Computed properties of K2Na2PoS (P4/nmm)

This crystal was modelled from CsNaPo (P4/nmm; itself a constructed crystal) by replacing Cs by K, then making a 2 + 2 superlattice of Po and Te (001) planes (on the ordered crystal's own axes), then replacing Te by S.

VASP relaxed the cell in PBEsol, with PBE PAW potentials (Na_pv, S, K_sv, Po_d), a 450 eV cutoff, Gaussian smearing of 0.02 eV. A copy was also relaxed with the hybrid HSE06 (VASP).

Computing times, on virtual CPUs of a shared AMD EPYC server
Method | k-points | One run
PBEsol (VASP) | 5×5×2 | 4.1 min on 1 CPU
r2SCAN (VASP) | 5×5×2 | 3.8 min on 4 CPUs
TASK (VASP) | 5×5×2 | 44 min on 1 CPU
DD-RSH-CAM (VASP) | 3×3×1 | 7.8 min on 2 CPUs
HSE06 (VASP) | 3×3×1 | 2.6 min on 8 CPUs
One run is the wall time to compute the 12-atom cell from scratch, at fixed geometry with those k-points, plus any analysis of its bands, orbitals and charges, which differs between methods. One run of DD-RSH-CAM (VASP) leaves out the run for its permittivity. Semilocal runs correct the energies, forces and stresses of HSE06 (VASP) for a coarse k-mesh, and a single run's time leaves them out.

The formation energy's elemental references include the S8 molecule. Spin-orbit coupling splits the 6p bands of Po by 2 eV or more, so the gaps, masses and densities of states of a method without it are rough. The HSE06 k-mesh is coarse, which can put its gap about 0.05 eV off.

The crystal is tetragonal (P4/nmm). Its primitive cell in POSCAR format:
K2Na2PoS
1.0
4.8623 0 0
0 4.8623 0
0 0 15.6583
Na K S Po
4 4 2 2
Direct
0 0 0
0 0 0.5
0.5 0.5 0
0.5 0.5 0.5
0.5 0 0.2049
0.5 0 0.6485
0 0.5 0.3515
0 0.5 0.7951
0.5 0 0.4089
0 0.5 0.5911
0.5 0 0.8707
0 0.5 0.1293

Property | Method and value
Band gap (eV) | PBEsol gives 1.34, HSE06 gives 2.10
Formation energy (eV/atom) | PBEsol gives −0.943, HSE06 gives −1.056
Volume per atom (Å³) | PBEsol gives 30.85, HSE06 gives 31.69
Bulk modulus (GPa) | PBEsol gives 19

In PBEsol the gap is direct; the valence edge is mainly Po p; the conduction edge is mainly Po s, Na s and K s. TASK in the program VASP disagrees on the band gap, giving 3.96 eV. The hybrid DD-RSH-CAM in the program VASP disagrees on the band gap, giving 2.72 eV.

At 0 K, PBEsol finds a vibration that is very soft or unstable, though HSE06 finds no imaginary vibration at the zone centre.